Relaxed crystal structures

CaGeSi (P-6m2), relaxed in r2SCAN:
{"group": "P-6m2", "cell": {"a": 4.226, "c": 4.229}, "sites": [["Ca", "1a", 0, 0, 0], ["Si", "1d", "1/3", "2/3", 0.5], ["Ge", "1f", "2/3", "1/3", 0.5]]}

Ca2GeSi3 (Imm2), relaxed in r2SCAN:
{"group": "Imm2", "cell": {"a": 4.35, "b": 4.266, "c": 13.618}, "sites": [["Ca", "2a", 0, 0, 0], ["Ca", "2b", 0, 0.5, 0.2481], ["Ge", "2a", 0, 0, 0.4138], ["Si", "2a", 0, 0, 0.5862], ["Si", "2b", 0, 0.5, 0.6644], ["Si", "2b", 0, 0.5, 0.8321]]}

Co3GeSi5 (P3m1), relaxed in r2SCAN:
{"group": "P3m1", "cell": {"a": 3.786, "c": 9.305}, "sites": [["Co", "1a", 0, 0, 0.997], ["Co", "1c", "2/3", "1/3", 0.3394], ["Co", "1b", "1/3", "2/3", 0.6701], ["Ge", "1a", 0, 0, 0.25], ["Si", "1a", 0, 0, 0.7509], ["Si", "1c", "2/3", "1/3", 0.5872], ["Si", "1c", "2/3", "1/3", 0.0788], ["Si", "1b", "1/3", "2/3", 0.917], ["Si", "1b", "1/3", "2/3", 0.4256]]}

Y3GeSi5 (P-62m), relaxed in r2SCAN:
{"group": "P-62m", "cell": {"a": 7.125, "c": 3.992}, "sites": [["Y", "3f", 0.6635, 0, 0], ["Ge", "1b", 0, 0, 0.5], ["Si", "3g", 0.3413, 0, 0.5], ["Si", "2d", "1/3", "2/3", 0.5]]}

Co3GeSi5 (P4/nmm), relaxed in r2SCAN:
{"group": "P4/nmm", "origin": 1, "cell": {"a": 3.782, "c": 16.125}, "sites": [["Ge", "2a", 0, 0, 0], ["Si", "2b", 0, 0, 0.5], ["Si", "4f", 0, 0, 0.1734], ["Si", "4f", 0, 0, 0.3364], ["Co", "2c", 0, 0.5, 0.0918], ["Co", "2c", 0, 0.5, 0.7451], ["Co", "2c", 0, 0.5, 0.4184]]}

Co3GeSi5 (Imm2), relaxed in r2SCAN:
{"group": "Imm2", "cell": {"a": 3.785, "b": 11.365, "c": 5.361}, "sites": [["Co", "2a", 0, 0, 0.005], ["Co", "4d", 0, 0.3311, 0.9943], ["Ge", "2b", 0, 0.5, 0.2473], ["Si", "2b", 0, 0.5, 0.7491], ["Si", "4d", 0, 0.1667, 0.2476], ["Si", "4d", 0, 0.1694, 0.7461]]}

Co3GeSi5 (P3m1), relaxed in PBEsol:
{"group": "P3m1", "cell": {"a": 3.787, "c": 9.272}, "sites": [["Co", "1a", 0, 0, 0.997], ["Co", "1c", "2/3", "1/3", 0.3392], ["Co", "1b", "1/3", "2/3", 0.6699], ["Ge", "1a", 0, 0, 0.2507], ["Si", "1a", 0, 0, 0.7503], ["Si", "1c", "2/3", "1/3", 0.5877], ["Si", "1c", "2/3", "1/3", 0.0787], ["Si", "1b", "1/3", "2/3", 0.9173], ["Si", "1b", "1/3", "2/3", 0.4244]]}

Co3GeSi5 (Cmce), relaxed in r2SCAN:
{"group": "Cmce", "cell": {"a": 31.588, "b": 5.373, "c": 5.392}, "sites": [["Co", "8d", 0.0412, 0, 0], ["Co", "8d", 0.3745, 0, 0], ["Co", "8d", 0.2085, 0, 0], ["Ge", "8f", 0, 0.3401, 0.1606], ["Si", "16g", 0.0842, 0.2512, 0.2488], ["Si", "16g", 0.167, 0.25, 0.2501], ["Si", "8e", 0.25, 0.25, 0.25]]}
